Relaxed structures from a DFT study of SiClF2 adsorbed on Si-terminated PtSi(011) (axes b < a < c)

They can include metastable forms and reference structures, such as a clean host or a free molecule. Learned potentials proposed many of the starting structures, and made any amorphous part.

A slab (ClF2Pt48Si49), relaxed in rev-vdW-DF2 with the first 48 atoms held:
100
Lattice="13.2958 0 0 -5.9615 11.8844 0 0 0 25" pbc="T T F"
Si 6.135 1.099 6
Si 12.101 1.52 6
Si 1.321 4.07 6
Si 7.286 4.491 6
Si -3.494 7.041 6
Si 2.472 7.462 6
Si 4.988 10.012 6
Si -2.342 10.433 6
Pt 3.877 0.831 6.859
Pt 8.06 2.352 6.859
Pt -0.938 3.802 6.859
Pt 3.245 5.323 6.859
Pt 7.544 6.773 6.859
Pt -1.569 8.294 6.859
Pt 2.729 9.744 6.859
Pt 6.912 11.265 6.859
Pt 10.164 0.376 7.21
Pt 1.167 1.826 7.21
Pt 5.35 3.347 7.21
Pt 9.648 4.797 7.21
Pt 0.535 6.318 7.21
Pt 4.834 7.768 7.21
Pt -4.279 9.289 7.21
Pt 0.019 10.739 7.21
Si 7.906 0.108 8.069
Si 10.422 2.658 8.069
Si 3.091 3.079 8.069
Si 5.607 5.629 8.069
Si -1.723 6.051 8.069
Si 0.793 8.601 8.069
Si 6.758 9.022 8.069
Si -4.021 11.572 8.069
Si 4.608 0.151 9.099
Si 7.124 2.701 9.099
Si -0.206 3.122 9.099
Si 2.31 5.672 9.099
Si 8.275 6.093 9.099
Si -2.505 8.643 9.099
Si 3.461 9.065 9.099
Si 5.977 11.615 9.099
Pt 0.567 0.984 9.958
Pt 4.866 2.433 9.958
Pt 9.049 3.955 9.958
Pt 0.051 5.405 9.958
Pt 4.234 6.926 9.958
Pt 8.533 8.376 9.958
Pt -0.58 9.897 9.958
Pt 3.719 11.347 9.958
Pt 6.953 0.472 10.265
Pt 11.175 1.969 10.265
Pt 2.141 3.441 10.258
Pt 6.364 4.94 10.264
Pt -2.688 6.419 10.267
Pt 1.547 7.913 10.271
Pt 5.808 9.385 10.268
Pt -3.267 10.881 10.264
Si 2.847 1.3 11.119
Si 8.942 1.64 11.123
Si -1.977 4.273 11.1
Si 4.133 4.609 11.12
Si 6.515 7.24 11.12
Si -0.695 7.595 11.109
Si 1.7 10.216 11.125
Si 7.8 10.551 11.118
Si -0.422 1.211 12.28
Si 5.542 1.646 12.291
Si 8.064 4.188 12.295
Si 0.733 4.607 12.29
Si 3.241 7.166 12.284
Si 9.221 7.573 12.281
Si -1.571 10.146 12.287
Si 4.392 10.55 12.292
Pt 10.547 0.973 13.036
Pt 1.548 2.424 13.047
Pt 5.734 3.956 13.046
Pt 0.908 6.92 13.037
Pt 5.226 8.363 13.047
Pt -3.897 9.885 13.041
Pt 10.037 5.386 13.096
Pt 0.407 11.346 13.052
Pt 3.58 0.426 13.197
Pt 7.846 1.896 13.209
Pt -1.238 3.388 13.173
Pt 3.033 4.872 13.202
Pt 7.268 6.368 13.196
Pt -1.783 7.863 13.211
Pt 2.436 9.332 13.201
Pt 6.699 10.806 13.201
Si -0.992 5.7 14.087
Si 1.303 0.162 14.163
Si 3.825 2.714 14.161
Si 9.787 3.131 14.157
Si 4.98 6.114 14.156
Si 7.498 8.656 14.166
Si 0.155 9.084 14.151
Si 2.679 11.627 14.175
Si -0.555 5.424 16.364
Cl 1.081 4.261 16.777
F -1.813 4.758 17.092
F -0.322 6.844 17.062

A slab (ClF2Pt48Si49), relaxed in rev-vdW-DF2 with the first 48 atoms held:
100
Lattice="13.2958 0 0 -5.9615 11.8844 0 0 0 25" pbc="T T F"
Si 6.135 1.099 6
Si 12.101 1.52 6
Si 1.321 4.07 6
Si 7.286 4.491 6
Si -3.494 7.041 6
Si 2.472 7.462 6
Si 4.988 10.012 6
Si -2.342 10.433 6
Pt 3.877 0.831 6.859
Pt 8.06 2.352 6.859
Pt -0.938 3.802 6.859
Pt 3.245 5.323 6.859
Pt 7.544 6.773 6.859
Pt -1.569 8.294 6.859
Pt 2.729 9.744 6.859
Pt 6.912 11.265 6.859
Pt 10.164 0.376 7.21
Pt 1.167 1.826 7.21
Pt 5.35 3.347 7.21
Pt 9.648 4.797 7.21
Pt 0.535 6.318 7.21
Pt 4.834 7.768 7.21
Pt -4.279 9.289 7.21
Pt 0.019 10.739 7.21
Si 7.906 0.108 8.069
Si 10.422 2.658 8.069
Si 3.091 3.079 8.069
Si 5.607 5.629 8.069
Si -1.723 6.051 8.069
Si 0.793 8.601 8.069
Si 6.758 9.022 8.069
Si -4.021 11.572 8.069
Si 4.608 0.151 9.099
Si 7.124 2.701 9.099
Si -0.206 3.122 9.099
Si 2.31 5.672 9.099
Si 8.275 6.093 9.099
Si -2.505 8.643 9.099
Si 3.461 9.065 9.099
Si 5.977 11.615 9.099
Pt 0.567 0.984 9.958
Pt 4.866 2.433 9.958
Pt 9.049 3.955 9.958
Pt 0.051 5.405 9.958
Pt 4.234 6.926 9.958
Pt 8.533 8.376 9.958
Pt -0.58 9.897 9.958
Pt 3.719 11.347 9.958
Pt 6.952 0.473 10.266
Pt 11.184 1.961 10.267
Pt 2.136 3.445 10.264
Pt 6.357 4.942 10.258
Pt -2.676 6.417 10.271
Pt 1.545 7.912 10.265
Pt 5.803 9.389 10.264
Pt -3.271 10.885 10.268
Si 2.84 1.303 11.118
Si 8.947 1.634 11.1
Si -1.955 4.27 11.109
Si 4.126 4.613 11.119
Si 6.508 7.246 11.12
Si -0.685 7.586 11.125
Si 1.697 10.213 11.123
Si 7.791 10.556 11.12
Si -0.459 1.239 12.281
Si 5.513 1.651 12.28
Si 8.03 4.206 12.29
Si 0.718 4.631 12.287
Si 3.228 7.177 12.291
Si 9.193 7.596 12.283
Si -1.594 10.141 12.292
Si 4.369 10.571 12.295
Pt 1.528 2.434 13.041
Pt 5.713 3.956 13.047
Pt 10.019 5.4 13.035
Pt 5.206 8.385 13.046
Pt -3.923 9.907 13.047
Pt 0.381 11.349 13.036
Pt 10.517 0.988 13.096
Pt 0.905 6.937 13.053
Pt 3.562 0.434 13.201
Pt 7.824 1.898 13.174
Pt -1.228 3.418 13.211
Pt 3.016 4.876 13.197
Pt 7.236 6.381 13.202
Pt -1.806 7.847 13.2
Pt 2.418 9.349 13.209
Pt 6.675 10.837 13.196
Si 9.78 3.156 14.086
Si 1.282 0.185 14.166
Si 3.801 2.723 14.163
Si -1.005 5.697 14.152
Si 4.952 6.122 14.161
Si 7.473 8.678 14.156
Si 0.137 9.093 14.175
Si 2.651 11.638 14.157
Si 9.337 3.428 16.363
Cl 7.56 4.367 16.765
F 9.306 2.007 17.096
F 10.496 4.278 17.062

A slab (ClF2Pt48Si49), relaxed in rev-vdW-DF2 with the first 48 atoms held:
100
Lattice="13.2958 0 0 -5.9615 11.8844 0 0 0 25" pbc="T T F"
Si 6.135 1.099 6
Si 12.101 1.52 6
Si 1.321 4.07 6
Si 7.286 4.491 6
Si -3.494 7.041 6
Si 2.472 7.462 6
Si 4.988 10.012 6
Si -2.342 10.433 6
Pt 3.877 0.831 6.859
Pt 8.06 2.352 6.859
Pt -0.938 3.802 6.859
Pt 3.245 5.323 6.859
Pt 7.544 6.773 6.859
Pt -1.569 8.294 6.859
Pt 2.729 9.744 6.859
Pt 6.912 11.265 6.859
Pt 10.164 0.376 7.21
Pt 1.167 1.826 7.21
Pt 5.35 3.347 7.21
Pt 9.648 4.797 7.21
Pt 0.535 6.318 7.21
Pt 4.834 7.768 7.21
Pt -4.279 9.289 7.21
Pt 0.019 10.739 7.21
Si 7.906 0.108 8.069
Si 10.422 2.658 8.069
Si 3.091 3.079 8.069
Si 5.607 5.629 8.069
Si -1.723 6.051 8.069
Si 0.793 8.601 8.069
Si 6.758 9.022 8.069
Si -4.021 11.572 8.069
Si 4.608 0.151 9.099
Si 7.124 2.701 9.099
Si -0.206 3.122 9.099
Si 2.31 5.672 9.099
Si 8.275 6.093 9.099
Si -2.505 8.643 9.099
Si 3.461 9.065 9.099
Si 5.977 11.615 9.099
Pt 0.567 0.984 9.958
Pt 4.866 2.433 9.958
Pt 9.049 3.955 9.958
Pt 0.051 5.405 9.958
Pt 4.234 6.926 9.958
Pt 8.533 8.376 9.958
Pt -0.58 9.897 9.958
Pt 3.719 11.347 9.958
Pt 6.953 0.472 10.265
Pt 11.175 1.969 10.266
Pt 2.141 3.441 10.258
Pt 6.364 4.94 10.264
Pt -2.688 6.419 10.267
Pt 1.547 7.913 10.271
Pt 5.808 9.385 10.268
Pt -3.267 10.881 10.264
Si 2.847 1.3 11.119
Si 8.942 1.64 11.123
Si -1.977 4.273 11.1
Si 4.133 4.609 11.12
Si 6.515 7.24 11.12
Si -0.695 7.595 11.109
Si 1.7 10.217 11.125
Si 7.8 10.551 11.118
Si -0.423 1.211 12.28
Si 5.542 1.646 12.291
Si 8.063 4.188 12.295
Si 0.733 4.607 12.29
Si 3.241 7.166 12.283
Si 9.221 7.573 12.281
Si -1.571 10.146 12.287
Si 4.392 10.55 12.292
Pt 10.547 0.973 13.036
Pt 1.548 2.424 13.047
Pt 5.734 3.957 13.046
Pt 0.908 6.92 13.036
Pt 5.226 8.363 13.047
Pt -3.897 9.885 13.041
Pt 10.037 5.386 13.096
Pt 0.407 11.347 13.053
Pt 3.58 0.426 13.197
Pt 7.846 1.897 13.209
Pt -1.238 3.388 13.173
Pt 3.033 4.872 13.202
Pt 7.268 6.369 13.196
Pt -1.782 7.863 13.211
Pt 2.436 9.332 13.2
Pt 6.699 10.806 13.201
Si -0.991 5.7 14.086
Si 1.303 0.162 14.163
Si 3.825 2.714 14.162
Si 9.787 3.131 14.156
Si 4.98 6.114 14.157
Si 7.498 8.656 14.166
Si 0.155 9.084 14.152
Si 2.679 11.627 14.175
Si -0.552 5.424 16.363
Cl 1.11 4.293 16.764
F -1.794 4.726 17.088
F -0.347 6.842 17.07

A slab (ClF2Pt48Si49), relaxed in rev-vdW-DF2 with the first 48 atoms held:
100
Lattice="13.2958 0 0 -5.9615 11.8844 0 0 0 25" pbc="T T F"
Si 6.135 1.099 6
Si 12.101 1.52 6
Si 1.321 4.07 6
Si 7.286 4.491 6
Si -3.494 7.041 6
Si 2.472 7.462 6
Si 4.988 10.012 6
Si -2.342 10.433 6
Pt 3.877 0.831 6.859
Pt 8.06 2.352 6.859
Pt -0.938 3.802 6.859
Pt 3.245 5.323 6.859
Pt 7.544 6.773 6.859
Pt -1.569 8.294 6.859
Pt 2.729 9.744 6.859
Pt 6.912 11.265 6.859
Pt 10.164 0.376 7.21
Pt 1.167 1.826 7.21
Pt 5.35 3.347 7.21
Pt 9.648 4.797 7.21
Pt 0.535 6.318 7.21
Pt 4.834 7.768 7.21
Pt -4.279 9.289 7.21
Pt 0.019 10.739 7.21
Si 7.906 0.108 8.069
Si 10.422 2.658 8.069
Si 3.091 3.079 8.069
Si 5.607 5.629 8.069
Si -1.723 6.051 8.069
Si 0.793 8.601 8.069
Si 6.758 9.022 8.069
Si -4.021 11.572 8.069
Si 4.608 0.151 9.099
Si 7.124 2.701 9.099
Si -0.206 3.122 9.099
Si 2.31 5.672 9.099
Si 8.275 6.093 9.099
Si -2.505 8.643 9.099
Si 3.461 9.065 9.099
Si 5.977 11.615 9.099
Pt 0.567 0.984 9.958
Pt 4.866 2.433 9.958
Pt 9.049 3.955 9.958
Pt 0.051 5.405 9.958
Pt 4.234 6.926 9.958
Pt 8.533 8.376 9.958
Pt -0.58 9.897 9.958
Pt 3.719 11.347 9.958
Pt 6.952 0.472 10.265
Pt 11.184 1.961 10.269
Pt 2.136 3.445 10.265
Pt 6.357 4.942 10.26
Pt -2.675 6.417 10.269
Pt 1.545 7.912 10.264
Pt 5.803 9.389 10.265
Pt -3.271 10.885 10.268
Si 2.839 1.304 11.119
Si 8.947 1.634 11.097
Si -1.954 4.27 11.11
Si 4.126 4.612 11.12
Si 6.508 7.246 11.121
Si -0.686 7.586 11.125
Si 1.697 10.213 11.122
Si 7.791 10.556 11.121
Si -0.461 1.24 12.282
Si 5.51 1.651 12.279
Si 8.03 4.207 12.287
Si 0.717 4.63 12.288
Si 3.227 7.177 12.292
Si 9.192 7.597 12.282
Si -1.595 10.143 12.291
Si 4.368 10.57 12.295
Pt 1.526 2.435 13.042
Pt 10.02 5.403 13.03
Pt 5.206 8.384 13.048
Pt -3.924 9.908 13.048
Pt 0.379 11.349 13.035
Pt 10.515 0.987 13.101
Pt 5.714 3.957 13.051
Pt 0.903 6.937 13.053
Pt 3.56 0.435 13.202
Pt 7.822 1.897 13.167
Pt -1.229 3.42 13.216
Pt 3.017 4.876 13.198
Pt 7.237 6.38 13.204
Pt -1.806 7.849 13.2
Pt 2.417 9.348 13.208
Pt 6.673 10.838 13.197
Si 9.778 3.155 14.082
Si 1.28 0.186 14.168
Si 3.801 2.723 14.163
Si -1.006 5.7 14.151
Si 4.956 6.118 14.164
Si 7.472 8.678 14.156
Si 0.136 9.094 14.176
Si 2.648 11.637 14.153
Si 9.212 3.532 16.314
F 7.821 4.307 16.449
F 10.307 4.449 17.033
Cl 9.057 1.79 17.385

A slab (ClF2Pt48Si49), relaxed in rev-vdW-DF2 with the first 48 atoms held:
100
Lattice="13.2958 0 0 -5.9615 11.8844 0 0 0 25" pbc="T T F"
Si 6.135 1.099 6
Si 12.101 1.52 6
Si 1.321 4.07 6
Si 7.286 4.491 6
Si -3.494 7.041 6
Si 2.472 7.462 6
Si 4.988 10.012 6
Si -2.342 10.433 6
Pt 3.877 0.831 6.859
Pt 8.06 2.352 6.859
Pt -0.938 3.802 6.859
Pt 3.245 5.323 6.859
Pt 7.544 6.773 6.859
Pt -1.569 8.294 6.859
Pt 2.729 9.744 6.859
Pt 6.912 11.265 6.859
Pt 10.164 0.376 7.21
Pt 1.167 1.826 7.21
Pt 5.35 3.347 7.21
Pt 9.648 4.797 7.21
Pt 0.535 6.318 7.21
Pt 4.834 7.768 7.21
Pt -4.279 9.289 7.21
Pt 0.019 10.739 7.21
Si 7.906 0.108 8.069
Si 10.422 2.658 8.069
Si 3.091 3.079 8.069
Si 5.607 5.629 8.069
Si -1.723 6.051 8.069
Si 0.793 8.601 8.069
Si 6.758 9.022 8.069
Si -4.021 11.572 8.069
Si 4.608 0.151 9.099
Si 7.124 2.701 9.099
Si -0.206 3.122 9.099
Si 2.31 5.672 9.099
Si 8.275 6.093 9.099
Si -2.505 8.643 9.099
Si 3.461 9.065 9.099
Si 5.977 11.615 9.099
Pt 0.567 0.984 9.958
Pt 4.866 2.433 9.958
Pt 9.049 3.955 9.958
Pt 0.051 5.405 9.958
Pt 4.234 6.926 9.958
Pt 8.533 8.376 9.958
Pt -0.58 9.897 9.958
Pt 3.719 11.347 9.958
Pt 6.955 0.472 10.268
Pt 11.176 1.968 10.264
Pt 2.139 3.443 10.265
Pt 6.36 4.94 10.266
Pt -2.673 6.413 10.258
Pt 1.55 7.911 10.264
Pt 5.794 9.39 10.266
Pt -3.267 10.884 10.271
Si 2.847 1.303 11.125
Si 8.947 1.637 11.118
Si -1.968 4.271 11.119
Si 4.127 4.611 11.123
Si 6.504 7.244 11.1
Si -0.682 7.581 11.12
Si 1.701 10.212 11.12
Si 7.787 10.566 11.109
Si -0.424 1.232 12.287
Si 5.539 1.637 12.292
Si 8.059 4.182 12.28
Si 0.727 4.617 12.291
Si 3.249 7.159 12.295
Si 9.214 7.578 12.29
Si -1.573 10.137 12.283
Si 4.406 10.544 12.281
Pt 10.546 0.971 13.041
Pt 5.733 3.944 13.036
Pt 10.03 5.395 13.047
Pt 0.92 6.928 13.046
Pt -3.906 9.891 13.035
Pt 0.412 11.335 13.047
Pt 1.554 2.433 13.053
Pt 5.222 8.357 13.096
Pt 3.583 0.419 13.2
Pt 7.846 1.892 13.201
Pt -1.235 3.397 13.197
Pt 3.031 4.868 13.209
Pt 7.243 6.359 13.174
Pt -1.782 7.843 13.202
Pt 2.453 9.34 13.196
Pt 6.699 10.834 13.211
Si 7.491 8.671 14.087
Si 1.302 0.171 14.151
Si 3.826 2.714 14.175
Si 9.785 3.133 14.163
Si -0.989 5.685 14.161
Si 4.973 6.102 14.157
Si 0.166 9.085 14.156
Si 2.684 11.627 14.166
Si 7.936 8.402 16.363
Cl 9.569 7.23 16.764
F 6.68 7.745 17.103
F 8.184 9.821 17.056
